Relaxed structures from a DFT study of the reaction SiH4(g) + H* → SiH3* + H2(g) (exchange with a surface group; the molecule's Si atom gives one of its own H atoms to the leaving group, and takes the surface's) at a surface C atom at a step's edge on H-covered 4H-SiC(0001) with bilayer steps

They can include metastable forms and reference structures, such as a clean host or a free molecule. Learned potentials proposed many of the starting structures, and made any amorphous part.

A slab (C80H64Si80), relaxed in r2SCAN+rVV10 with the first 96 atoms held:
224
Lattice="12.2996 0 0 0 21.3035 0 0 0 25" pbc="T T F"
H 0 1.775 6
H 3.075 1.775 6
H 6.15 1.775 6
H 9.225 1.775 6
H 1.537 4.438 6
H 4.612 4.438 6
H 7.687 4.438 6
H 10.762 4.438 6
H 0 7.101 6
H 3.075 7.101 6
H 6.15 7.101 6
H 9.225 7.101 6
H 1.537 9.764 6
H 4.612 9.764 6
H 7.687 9.764 6
H 10.762 9.764 6
H 0 12.427 6
H 3.075 12.427 6
H 6.15 12.427 6
H 9.225 12.427 6
H 1.537 15.09 6
H 4.612 15.09 6
H 7.687 15.09 6
H 10.762 15.09 6
H 0 17.753 6
H 3.075 17.753 6
H 6.15 17.753 6
H 9.225 17.753 6
H 1.537 20.416 6
H 4.612 20.416 6
H 7.687 20.416 6
H 10.762 20.416 6
C 0 1.775 7.08
C 3.075 1.775 7.08
C 6.15 1.775 7.08
C 9.225 1.775 7.08
C 1.537 4.438 7.08
C 4.612 4.438 7.08
C 7.687 4.438 7.08
C 10.762 4.438 7.08
C 0 7.101 7.08
C 3.075 7.101 7.08
C 6.15 7.101 7.08
C 9.225 7.101 7.08
C 1.537 9.764 7.08
C 4.612 9.764 7.08
C 7.687 9.764 7.08
C 10.762 9.764 7.08
C 0 12.427 7.08
C 3.075 12.427 7.08
C 6.15 12.427 7.08
C 9.225 12.427 7.08
C 1.537 15.09 7.08
C 4.612 15.09 7.08
C 7.687 15.09 7.08
C 10.762 15.09 7.08
C 0 17.753 7.08
C 3.075 17.753 7.08
C 6.15 17.753 7.08
C 9.225 17.753 7.08
C 1.537 20.416 7.08
C 4.612 20.416 7.08
C 7.687 20.416 7.08
C 10.762 20.416 7.08
Si 0 0 7.707
Si 3.075 0 7.707
Si 6.15 0 7.707
Si 9.225 0 7.707
Si 1.537 2.663 7.707
Si 4.612 2.663 7.707
Si 7.687 2.663 7.707
Si 10.762 2.663 7.707
Si 0 5.326 7.707
Si 3.075 5.326 7.707
Si 6.15 5.326 7.707
Si 9.225 5.326 7.707
Si 1.537 7.989 7.707
Si 4.612 7.989 7.707
Si 7.687 7.989 7.707
Si 10.762 7.989 7.707
Si 0 10.652 7.707
Si 3.075 10.652 7.707
Si 6.15 10.652 7.707
Si 9.225 10.652 7.707
Si 1.537 13.315 7.707
Si 4.612 13.315 7.707
Si 7.687 13.315 7.707
Si 10.762 13.315 7.707
Si 0 15.978 7.707
Si 3.075 15.978 7.707
Si 6.15 15.978 7.707
Si 9.225 15.978 7.707
Si 1.537 18.641 7.707
Si 4.612 18.641 7.707
Si 7.687 18.641 7.707
Si 10.762 18.641 7.707
C 0 0.007 9.546
C 3.075 0.007 9.546
C 6.15 0.007 9.546
C 9.225 0.006 9.546
C 1.538 2.65 9.578
C 4.612 2.65 9.578
C 7.687 2.65 9.578
C 10.762 2.65 9.578
C 0 5.298 9.601
C 3.075 5.298 9.601
C 6.15 5.298 9.601
C 9.225 5.298 9.601
C 1.538 7.969 9.603
C 4.612 7.969 9.603
C 7.687 7.969 9.603
C 10.762 7.969 9.603
C 0 10.644 9.608
C 3.075 10.644 9.608
C 6.15 10.644 9.608
C 9.225 10.644 9.609
C 1.538 13.321 9.595
C 4.612 13.321 9.595
C 7.687 13.321 9.595
C 10.762 13.321 9.595
C 0 15.995 9.6
C 3.075 15.995 9.6
C 6.15 15.995 9.6
C 9.225 15.995 9.6
C 1.538 18.677 9.65
C 4.612 18.677 9.65
C 7.687 18.677 9.65
C 10.762 18.677 9.65
Si 0 1.757 10.172
Si 3.075 1.757 10.172
Si 6.15 1.757 10.172
Si 9.225 1.757 10.172
Si 1.538 4.401 10.23
Si 4.612 4.401 10.23
Si 7.687 4.401 10.23
Si 10.762 4.401 10.23
Si 0 7.067 10.234
Si 3.075 7.067 10.234
Si 6.15 7.067 10.234
Si 9.225 7.067 10.234
Si 1.537 9.745 10.244
Si 4.612 9.745 10.244
Si 7.687 9.745 10.244
Si 10.762 9.745 10.244
Si 0 12.428 10.206
Si 3.075 12.428 10.206
Si 6.15 12.428 10.206
Si 9.225 12.428 10.206
Si 1.537 15.101 10.214
Si 4.612 15.101 10.214
Si 7.687 15.101 10.214
Si 10.762 15.1 10.214
Si 0 17.772 10.245
Si 3.075 17.772 10.245
Si 6.15 17.772 10.245
Si 9.225 17.772 10.245
Si 1.538 20.497 10.257
Si 4.612 20.497 10.258
Si 7.687 20.497 10.257
Si 10.762 20.497 10.257
H 0 12.463 11.698
H 3.075 12.463 11.698
H 6.15 12.463 11.698
H 9.225 12.463 11.698
H 1.537 15.093 11.704
H 4.613 15.093 11.704
H 7.687 15.093 11.704
H 10.762 15.093 11.704
H 0 17.735 11.736
H 3.075 17.735 11.736
H 6.15 17.735 11.736
H 9.225 17.735 11.736
C 0 1.589 12.048
C 3.075 1.589 12.048
C 6.15 1.589 12.048
C 9.225 1.589 12.048
C 1.537 4.295 12.117
C 4.612 4.295 12.117
C 7.687 4.295 12.117
C 10.762 4.295 12.117
C 0 6.993 12.121
C 3.075 6.993 12.121
C 6.15 6.993 12.121
C 9.225 6.993 12.121
C 1.538 9.637 12.119
C 4.612 9.637 12.119
C 7.687 9.637 12.119
C 10.762 9.637 12.119
Si 1.537 0.521 12.347
Si 4.612 0.521 12.347
Si 7.687 0.521 12.347
Si 10.762 0.521 12.347
H 1.538 10.651 12.542
H 4.612 10.652 12.542
H 7.688 10.651 12.542
H 10.762 10.651 12.542
Si 0 3.365 12.719
Si 3.075 3.365 12.719
Si 6.15 3.365 12.719
Si 9.225 3.365 12.719
Si 1.537 6.087 12.734
Si 4.612 6.087 12.734
Si 7.687 6.087 12.734
Si 10.762 6.087 12.734
Si 0 8.771 12.75
Si 3.075 8.771 12.75
Si 6.15 8.771 12.75
Si 9.225 8.77 12.75
H 1.537 21.203 13.698
H 4.612 21.203 13.698
H 7.687 21.204 13.699
H 10.763 21.202 13.698
H 0 3.352 14.209
H 3.075 3.352 14.209
H 6.15 3.352 14.209
H 9.224 3.352 14.209
H 1.538 6.094 14.225
H 4.613 6.095 14.226
H 7.687 6.095 14.226
H 10.762 6.095 14.226
H 0 8.774 14.24
H 3.075 8.774 14.24
H 6.15 8.774 14.24
H 9.225 8.774 14.24

A slab (C80H68Si81), relaxed in r2SCAN+rVV10 with the first 96 atoms held:
229
Lattice="12.2996 0 0 0 21.3035 0 0 0 25" pbc="T T F"
H 0 1.775 6
H 3.075 1.775 6
H 6.15 1.775 6
H 9.225 1.775 6
H 1.537 4.438 6
H 4.612 4.438 6
H 7.687 4.438 6
H 10.762 4.438 6
H 0 7.101 6
H 3.075 7.101 6
H 6.15 7.101 6
H 9.225 7.101 6
H 1.537 9.764 6
H 4.612 9.764 6
H 7.687 9.764 6
H 10.762 9.764 6
H 0 12.427 6
H 3.075 12.427 6
H 6.15 12.427 6
H 9.225 12.427 6
H 1.537 15.09 6
H 4.612 15.09 6
H 7.687 15.09 6
H 10.762 15.09 6
H 0 17.753 6
H 3.075 17.753 6
H 6.15 17.753 6
H 9.225 17.753 6
H 1.537 20.416 6
H 4.612 20.416 6
H 7.687 20.416 6
H 10.762 20.416 6
C 0 1.775 7.08
C 3.075 1.775 7.08
C 6.15 1.775 7.08
C 9.225 1.775 7.08
C 1.537 4.438 7.08
C 4.612 4.438 7.08
C 7.687 4.438 7.08
C 10.762 4.438 7.08
C 0 7.101 7.08
C 3.075 7.101 7.08
C 6.15 7.101 7.08
C 9.225 7.101 7.08
C 1.537 9.764 7.08
C 4.612 9.764 7.08
C 7.687 9.764 7.08
C 10.762 9.764 7.08
C 0 12.427 7.08
C 3.075 12.427 7.08
C 6.15 12.427 7.08
C 9.225 12.427 7.08
C 1.537 15.09 7.08
C 4.612 15.09 7.08
C 7.687 15.09 7.08
C 10.762 15.09 7.08
C 0 17.753 7.08
C 3.075 17.753 7.08
C 6.15 17.753 7.08
C 9.225 17.753 7.08
C 1.537 20.416 7.08
C 4.612 20.416 7.08
C 7.687 20.416 7.08
C 10.762 20.416 7.08
Si 0 0 7.707
Si 3.075 0 7.707
Si 6.15 0 7.707
Si 9.225 0 7.707
Si 1.537 2.663 7.707
Si 4.612 2.663 7.707
Si 7.687 2.663 7.707
Si 10.762 2.663 7.707
Si 0 5.326 7.707
Si 3.075 5.326 7.707
Si 6.15 5.326 7.707
Si 9.225 5.326 7.707
Si 1.537 7.989 7.707
Si 4.612 7.989 7.707
Si 7.687 7.989 7.707
Si 10.762 7.989 7.707
Si 0 10.652 7.707
Si 3.075 10.652 7.707
Si 6.15 10.652 7.707
Si 9.225 10.652 7.707
Si 1.537 13.315 7.707
Si 4.612 13.315 7.707
Si 7.687 13.315 7.707
Si 10.762 13.315 7.707
Si 0 15.978 7.707
Si 3.075 15.978 7.707
Si 6.15 15.978 7.707
Si 9.225 15.978 7.707
Si 1.537 18.641 7.707
Si 4.612 18.641 7.707
Si 7.687 18.641 7.707
Si 10.762 18.641 7.707
C 0 0.007 9.546
C 3.075 0.007 9.546
C 6.15 0.007 9.546
C 9.225 0.006 9.546
C 10.762 2.65 9.579
C 1.538 2.65 9.578
C 4.612 2.65 9.578
C 7.687 2.65 9.578
C 0 5.298 9.601
C 3.075 5.298 9.601
C 6.15 5.298 9.601
C 9.225 5.298 9.601
C 1.538 7.969 9.603
C 4.612 7.969 9.602
C 7.687 7.968 9.602
C 10.762 7.969 9.603
C 0 10.644 9.609
C 3.075 10.644 9.608
C 6.15 10.644 9.608
C 9.225 10.644 9.609
C 1.537 13.321 9.595
C 4.612 13.32 9.595
C 7.687 13.321 9.595
C 10.762 13.321 9.596
C 0 15.994 9.6
C 3.075 15.994 9.601
C 6.15 15.994 9.6
C 9.224 15.994 9.6
C 1.538 18.677 9.65
C 4.612 18.677 9.65
C 7.687 18.677 9.65
C 10.762 18.677 9.65
Si 0 1.757 10.172
Si 3.075 1.757 10.172
Si 6.15 1.757 10.172
Si 9.225 1.757 10.172
Si 1.538 4.402 10.23
Si 4.612 4.402 10.23
Si 7.687 4.402 10.23
Si 10.762 4.401 10.23
Si 0 7.067 10.234
Si 3.075 7.067 10.234
Si 6.15 7.067 10.234
Si 9.225 7.067 10.234
Si 1.538 9.745 10.244
Si 4.612 9.745 10.243
Si 7.687 9.744 10.243
Si 10.762 9.745 10.244
Si 0 12.428 10.206
Si 3.074 12.428 10.207
Si 6.15 12.427 10.203
Si 9.224 12.428 10.207
Si 1.537 15.1 10.214
Si 4.613 15.1 10.214
Si 7.687 15.101 10.214
Si 10.762 15.1 10.214
Si 0 17.772 10.245
Si 3.075 17.772 10.245
Si 6.15 17.772 10.245
Si 9.225 17.772 10.245
Si 1.538 20.497 10.258
Si 4.612 20.497 10.258
Si 7.687 20.497 10.258
Si 10.762 20.497 10.257
H 0.001 12.463 11.698
H 3.074 12.462 11.698
H 6.151 12.459 11.696
H 9.221 12.464 11.699
H 1.538 15.092 11.705
H 4.614 15.091 11.705
H 7.687 15.092 11.705
H 10.762 15.093 11.704
H 0 17.735 11.737
H 3.075 17.735 11.737
H 6.15 17.734 11.736
H 9.224 17.735 11.736
C 0 1.589 12.048
C 3.075 1.589 12.048
C 6.15 1.59 12.048
C 9.225 1.589 12.048
C 1.538 4.295 12.117
C 4.612 4.296 12.118
C 7.687 4.296 12.117
C 10.762 4.296 12.117
C 0 6.994 12.121
C 3.075 6.995 12.122
C 6.15 6.995 12.121
C 9.225 6.994 12.121
C 1.538 9.638 12.119
C 4.613 9.639 12.118
C 7.688 9.637 12.117
C 10.762 9.638 12.119
Si 1.538 0.521 12.347
Si 4.612 0.521 12.347
Si 7.687 0.522 12.347
Si 10.762 0.521 12.347
H 1.539 10.653 12.542
H 4.612 10.654 12.54
H 7.689 10.652 12.538
H 10.762 10.652 12.542
Si 0 3.365 12.719
Si 3.075 3.365 12.719
Si 6.15 3.366 12.719
Si 9.225 3.365 12.719
Si 1.538 6.088 12.734
Si 4.613 6.088 12.735
Si 7.687 6.088 12.734
Si 10.762 6.088 12.734
Si 0 8.772 12.75
Si 3.076 8.773 12.75
Si 9.225 8.772 12.75
Si 6.15 8.774 12.75
H 1.537 21.203 13.698
H 4.612 21.204 13.698
H 7.687 21.205 13.699
H 10.763 21.202 13.697
H 4.413 12.774 14.009
H 6.425 14.123 14.057
H 0 3.352 14.209
H 3.076 3.352 14.209
H 6.15 3.353 14.21
H 9.224 3.352 14.21
H 1.538 6.095 14.226
H 4.614 6.095 14.226
H 7.687 6.096 14.226
H 10.762 6.095 14.226
H 0 8.775 14.24
H 3.076 8.777 14.241
H 6.151 8.774 14.24
H 9.223 8.776 14.24
H 6.56 11.723 14.346
Si 5.751 12.935 14.629
H 5.605 13.089 16.095

A slab (C80H68Si81), relaxed in r2SCAN+rVV10 with the first 96 atoms held:
229
Lattice="12.2996 0 0 0 21.3035 0 0 0 25" pbc="T T F"
H 0 1.775 6
H 3.075 1.775 6
H 6.15 1.775 6
H 9.225 1.775 6
H 1.537 4.438 6
H 4.612 4.438 6
H 7.687 4.438 6
H 10.762 4.438 6
H 0 7.101 6
H 3.075 7.101 6
H 6.15 7.101 6
H 9.225 7.101 6
H 1.537 9.764 6
H 4.612 9.764 6
H 7.687 9.764 6
H 10.762 9.764 6
H 0 12.427 6
H 3.075 12.427 6
H 6.15 12.427 6
H 9.225 12.427 6
H 1.537 15.09 6
H 4.612 15.09 6
H 7.687 15.09 6
H 10.762 15.09 6
H 0 17.753 6
H 3.075 17.753 6
H 6.15 17.753 6
H 9.225 17.753 6
H 1.537 20.416 6
H 4.612 20.416 6
H 7.687 20.416 6
H 10.762 20.416 6
C 0 1.775 7.08
C 3.075 1.775 7.08
C 6.15 1.775 7.08
C 9.225 1.775 7.08
C 1.537 4.438 7.08
C 4.612 4.438 7.08
C 7.687 4.438 7.08
C 10.762 4.438 7.08
C 0 7.101 7.08
C 3.075 7.101 7.08
C 6.15 7.101 7.08
C 9.225 7.101 7.08
C 1.537 9.764 7.08
C 4.612 9.764 7.08
C 7.687 9.764 7.08
C 10.762 9.764 7.08
C 0 12.427 7.08
C 3.075 12.427 7.08
C 6.15 12.427 7.08
C 9.225 12.427 7.08
C 1.537 15.09 7.08
C 4.612 15.09 7.08
C 7.687 15.09 7.08
C 10.762 15.09 7.08
C 0 17.753 7.08
C 3.075 17.753 7.08
C 6.15 17.753 7.08
C 9.225 17.753 7.08
C 1.537 20.416 7.08
C 4.612 20.416 7.08
C 7.687 20.416 7.08
C 10.762 20.416 7.08
Si 0 0 7.707
Si 3.075 0 7.707
Si 6.15 0 7.707
Si 9.225 0 7.707
Si 1.537 2.663 7.707
Si 4.612 2.663 7.707
Si 7.687 2.663 7.707
Si 10.762 2.663 7.707
Si 0 5.326 7.707
Si 3.075 5.326 7.707
Si 6.15 5.326 7.707
Si 9.225 5.326 7.707
Si 1.537 7.989 7.707
Si 4.612 7.989 7.707
Si 7.687 7.989 7.707
Si 10.762 7.989 7.707
Si 0 10.652 7.707
Si 3.075 10.652 7.707
Si 6.15 10.652 7.707
Si 9.225 10.652 7.707
Si 1.537 13.315 7.707
Si 4.612 13.315 7.707
Si 7.687 13.315 7.707
Si 10.762 13.315 7.707
Si 0 15.978 7.707
Si 3.075 15.978 7.707
Si 6.15 15.978 7.707
Si 9.225 15.978 7.707
Si 1.537 18.641 7.707
Si 4.612 18.641 7.707
Si 7.687 18.641 7.707
Si 10.762 18.641 7.707
C 0 0.007 9.546
C 3.075 0.007 9.546
C 6.15 0.007 9.546
C 9.225 0.007 9.546
C 1.537 2.65 9.578
C 4.612 2.65 9.578
C 7.687 2.65 9.578
C 10.762 2.65 9.578
C 0 5.298 9.601
C 3.075 5.298 9.601
C 6.15 5.298 9.601
C 9.225 5.298 9.601
C 1.537 7.969 9.603
C 4.612 7.968 9.602
C 7.687 7.968 9.601
C 10.762 7.969 9.603
C 0 10.644 9.609
C 3.075 10.644 9.608
C 6.15 10.644 9.608
C 9.225 10.644 9.608
C 1.538 13.32 9.596
C 4.613 13.32 9.596
C 7.688 13.32 9.595
C 10.762 13.32 9.596
C 0 15.995 9.6
C 3.075 15.994 9.6
C 6.15 15.994 9.6
C 9.225 15.994 9.6
C 1.538 18.677 9.65
C 4.613 18.677 9.65
C 7.687 18.677 9.65
C 10.762 18.677 9.65
Si 0 1.757 10.172
Si 3.075 1.757 10.172
Si 6.15 1.757 10.172
Si 9.225 1.757 10.172
Si 1.537 4.402 10.23
Si 4.612 4.402 10.23
Si 7.687 4.402 10.23
Si 10.762 4.402 10.23
Si 0 7.067 10.234
Si 3.075 7.067 10.234
Si 6.15 7.067 10.234
Si 9.225 7.067 10.234
Si 1.537 9.745 10.244
Si 4.612 9.744 10.243
Si 7.687 9.743 10.241
Si 10.762 9.745 10.244
Si 0 12.428 10.206
Si 3.075 12.428 10.206
Si 6.151 12.428 10.206
Si 9.224 12.428 10.206
Si 1.538 15.1 10.214
Si 4.613 15.1 10.214
Si 7.687 15.1 10.214
Si 10.762 15.1 10.214
Si 0 17.772 10.245
Si 3.075 17.772 10.245
Si 6.15 17.772 10.245
Si 9.225 17.772 10.245
Si 1.538 20.497 10.258
Si 4.612 20.497 10.258
Si 7.687 20.497 10.258
Si 10.762 20.497 10.258
H 0 12.463 11.698
H 3.076 12.462 11.699
H 6.153 12.462 11.698
H 9.223 12.461 11.699
H 1.538 15.093 11.704
H 4.613 15.092 11.705
H 7.687 15.09 11.705
H 10.764 15.095 11.704
H 0 17.735 11.736
H 3.075 17.735 11.736
H 6.15 17.735 11.736
H 9.225 17.735 11.736
C 0 1.589 12.048
C 3.075 1.589 12.048
C 6.15 1.589 12.048
C 9.225 1.589 12.048
C 1.537 4.296 12.117
C 4.612 4.296 12.117
C 7.687 4.296 12.117
C 10.762 4.296 12.117
C 0 6.994 12.121
C 3.075 6.994 12.121
C 6.149 6.995 12.122
C 9.224 6.994 12.122
C 1.537 9.637 12.119
C 4.611 9.637 12.117
C 7.687 9.635 12.113
C 10.761 9.638 12.12
Si 1.537 0.521 12.347
Si 4.612 0.521 12.347
Si 7.687 0.521 12.347
Si 10.762 0.521 12.347
H 1.537 10.652 12.542
H 4.613 10.652 12.539
H 7.688 10.652 12.53
H 10.76 10.653 12.543
Si 0 3.365 12.719
Si 3.075 3.365 12.719
Si 6.15 3.365 12.719
Si 9.225 3.365 12.719
Si 1.537 6.088 12.734
Si 4.612 6.088 12.735
Si 7.687 6.088 12.735
Si 10.762 6.088 12.735
Si 6.15 8.774 12.748
Si 9.223 8.773 12.749
Si -0.001 8.772 12.75
Si 3.075 8.772 12.75
H 1.538 21.204 13.699
H 4.612 21.204 13.699
H 7.687 21.204 13.698
H 10.762 21.204 13.699
H 0 3.353 14.209
H 3.074 3.353 14.209
H 6.15 3.353 14.209
H 9.225 3.353 14.209
H 1.537 6.095 14.226
H 4.612 6.095 14.226
H 7.687 6.095 14.226
H 10.762 6.095 14.226
H 0 8.775 14.241
H 3.076 8.775 14.24
H 6.154 8.78 14.24
H 9.219 8.778 14.24
H 5.894 11.795 14.326
H 8.303 11.937 14.4
Si 7.053 12.212 15.152
H 6.96 13.662 15.435
H 7.059 11.441 16.416

A slab (C80H66Si81), relaxed in r2SCAN+rVV10 with the first 96 atoms held:
227
Lattice="12.2996 0 0 0 21.3035 0 0 0 25" pbc="T T F"
H 0 1.775 6
H 3.075 1.775 6
H 6.15 1.775 6
H 9.225 1.775 6
H 1.537 4.438 6
H 4.612 4.438 6
H 7.687 4.438 6
H 10.762 4.438 6
H 0 7.101 6
H 3.075 7.101 6
H 6.15 7.101 6
H 9.225 7.101 6
H 1.537 9.764 6
H 4.612 9.764 6
H 7.687 9.764 6
H 10.762 9.764 6
H 0 12.427 6
H 3.075 12.427 6
H 6.15 12.427 6
H 9.225 12.427 6
H 1.537 15.09 6
H 4.612 15.09 6
H 7.687 15.09 6
H 10.762 15.09 6
H 0 17.753 6
H 3.075 17.753 6
H 6.15 17.753 6
H 9.225 17.753 6
H 1.537 20.416 6
H 4.612 20.416 6
H 7.687 20.416 6
H 10.762 20.416 6
C 0 1.775 7.08
C 3.075 1.775 7.08
C 6.15 1.775 7.08
C 9.225 1.775 7.08
C 1.537 4.438 7.08
C 4.612 4.438 7.08
C 7.687 4.438 7.08
C 10.762 4.438 7.08
C 0 7.101 7.08
C 3.075 7.101 7.08
C 6.15 7.101 7.08
C 9.225 7.101 7.08
C 1.537 9.764 7.08
C 4.612 9.764 7.08
C 7.687 9.764 7.08
C 10.762 9.764 7.08
C 0 12.427 7.08
C 3.075 12.427 7.08
C 6.15 12.427 7.08
C 9.225 12.427 7.08
C 1.537 15.09 7.08
C 4.612 15.09 7.08
C 7.687 15.09 7.08
C 10.762 15.09 7.08
C 0 17.753 7.08
C 3.075 17.753 7.08
C 6.15 17.753 7.08
C 9.225 17.753 7.08
C 1.537 20.416 7.08
C 4.612 20.416 7.08
C 7.687 20.416 7.08
C 10.762 20.416 7.08
Si 0 0 7.707
Si 3.075 0 7.707
Si 6.15 0 7.707
Si 9.225 0 7.707
Si 1.537 2.663 7.707
Si 4.612 2.663 7.707
Si 7.687 2.663 7.707
Si 10.762 2.663 7.707
Si 0 5.326 7.707
Si 3.075 5.326 7.707
Si 6.15 5.326 7.707
Si 9.225 5.326 7.707
Si 1.537 7.989 7.707
Si 4.612 7.989 7.707
Si 7.687 7.989 7.707
Si 10.762 7.989 7.707
Si 0 10.652 7.707
Si 3.075 10.652 7.707
Si 6.15 10.652 7.707
Si 9.225 10.652 7.707
Si 1.537 13.315 7.707
Si 4.612 13.315 7.707
Si 7.687 13.315 7.707
Si 10.762 13.315 7.707
Si 0 15.978 7.707
Si 3.075 15.978 7.707
Si 6.15 15.978 7.707
Si 9.225 15.978 7.707
Si 1.537 18.641 7.707
Si 4.612 18.641 7.707
Si 7.687 18.641 7.707
Si 10.762 18.641 7.707
C 0.001 0.006 9.546
C 3.075 0.005 9.546
C 6.15 0.005 9.546
C 9.225 0.006 9.546
C 1.539 2.649 9.578
C 4.613 2.648 9.578
C 7.687 2.649 9.578
C 10.763 2.648 9.578
C 0.001 5.296 9.601
C 3.078 5.297 9.597
C 6.149 5.297 9.598
C 9.226 5.295 9.6
C 1.538 7.968 9.602
C 4.614 7.989 9.621
C 7.689 7.965 9.6
C 10.763 7.967 9.603
C 0.002 10.643 9.611
C 3.075 10.646 9.615
C 6.153 10.645 9.615
C 9.226 10.643 9.61
C 1.525 13.328 9.577
C 4.61 13.316 9.607
C 7.693 13.325 9.585
C 10.76 13.32 9.595
C 3.074 15.993 9.6
C 6.149 15.993 9.6
C 9.225 15.996 9.6
C 12.298 15.996 9.6
C 1.537 18.676 9.649
C 4.612 18.676 9.649
C 7.687 18.676 9.649
C 10.762 18.677 9.649
Si 0.001 1.756 10.172
Si 3.075 1.755 10.172
Si 6.15 1.755 10.172
Si 9.225 1.756 10.172
Si 1.539 4.401 10.228
Si 4.613 4.399 10.227
Si 7.687 4.4 10.228
Si 10.763 4.399 10.23
Si 0.002 7.065 10.233
Si 3.078 7.067 10.229
Si 6.149 7.067 10.23
Si 9.226 7.064 10.233
Si 1.54 9.742 10.248
Si 7.69 9.739 10.244
Si 10.764 9.743 10.245
Si -0.001 12.43 10.203
Si 3.048 12.434 10.192
Si 6.165 12.431 10.197
Si 9.224 12.428 10.205
Si 1.535 15.1 10.209
Si 4.611 15.1 10.218
Si 7.688 15.101 10.212
Si 10.761 15.101 10.214
Si -0.001 17.772 10.245
Si 3.075 17.771 10.245
Si 6.15 17.771 10.245
Si 9.225 17.772 10.244
Si 4.616 9.777 10.295
Si 1.538 20.496 10.257
Si 4.613 20.495 10.257
Si 7.688 20.495 10.257
Si 10.762 20.496 10.257
H 0.01 12.469 11.694
H 2.933 12.481 11.664
H 6.243 12.467 11.68
H 9.216 12.465 11.697
H 1.536 15.08 11.7
H 4.612 15.099 11.709
H 7.687 15.085 11.702
H 10.761 15.093 11.704
H 0 17.737 11.737
H 3.074 17.735 11.736
H 6.15 17.735 11.736
H 9.224 17.736 11.736
C 0.001 1.586 12.048
C 3.076 1.585 12.047
C 6.151 1.585 12.047
C 9.226 1.585 12.047
C 1.54 4.291 12.115
C 4.614 4.288 12.115
C 7.689 4.289 12.115
C 10.764 4.29 12.117
C 0.003 6.989 12.121
C 3.08 6.982 12.106
C 6.152 6.979 12.111
C 9.229 6.985 12.12
C 1.548 9.626 12.125
C 7.691 9.617 12.117
C 10.767 9.632 12.12
C 4.621 9.701 12.212
Si 1.538 0.517 12.347
Si 4.613 0.517 12.347
Si 7.688 0.517 12.346
Si 10.763 0.518 12.346
H 7.694 10.63 12.541
H 10.763 10.646 12.546
H 1.549 10.64 12.55
Si 0.002 3.361 12.718
Si 3.076 3.36 12.718
Si 6.151 3.36 12.718
Si 9.227 3.361 12.718
Si 1.542 6.082 12.73
Si 4.614 6.077 12.727
Si 7.691 6.079 12.731
Si 10.766 6.081 12.734
Si 9.231 8.76 12.75
Si 3.079 8.744 12.759
Si 6.161 8.741 12.755
Si 0.004 8.765 12.753
H 4.423 12.523 12.974
Si 4.716 11.16 13.444
H 1.538 21.2 13.698
H 4.613 21.2 13.698
H 7.688 21.201 13.698
H 10.764 21.199 13.697
H 6.078 11.21 14.038
H 3.077 3.349 14.208
H 6.151 3.35 14.208
H 9.225 3.349 14.208
H 0.003 3.35 14.209
H 1.55 6.094 14.221
H 4.613 6.095 14.218
H 7.685 6.091 14.222
H 10.765 6.089 14.225
H 3.048 8.66 14.243
H 6.176 8.688 14.244
H 0.001 8.769 14.243
H 9.229 8.767 14.24
H 3.763 10.872 14.547
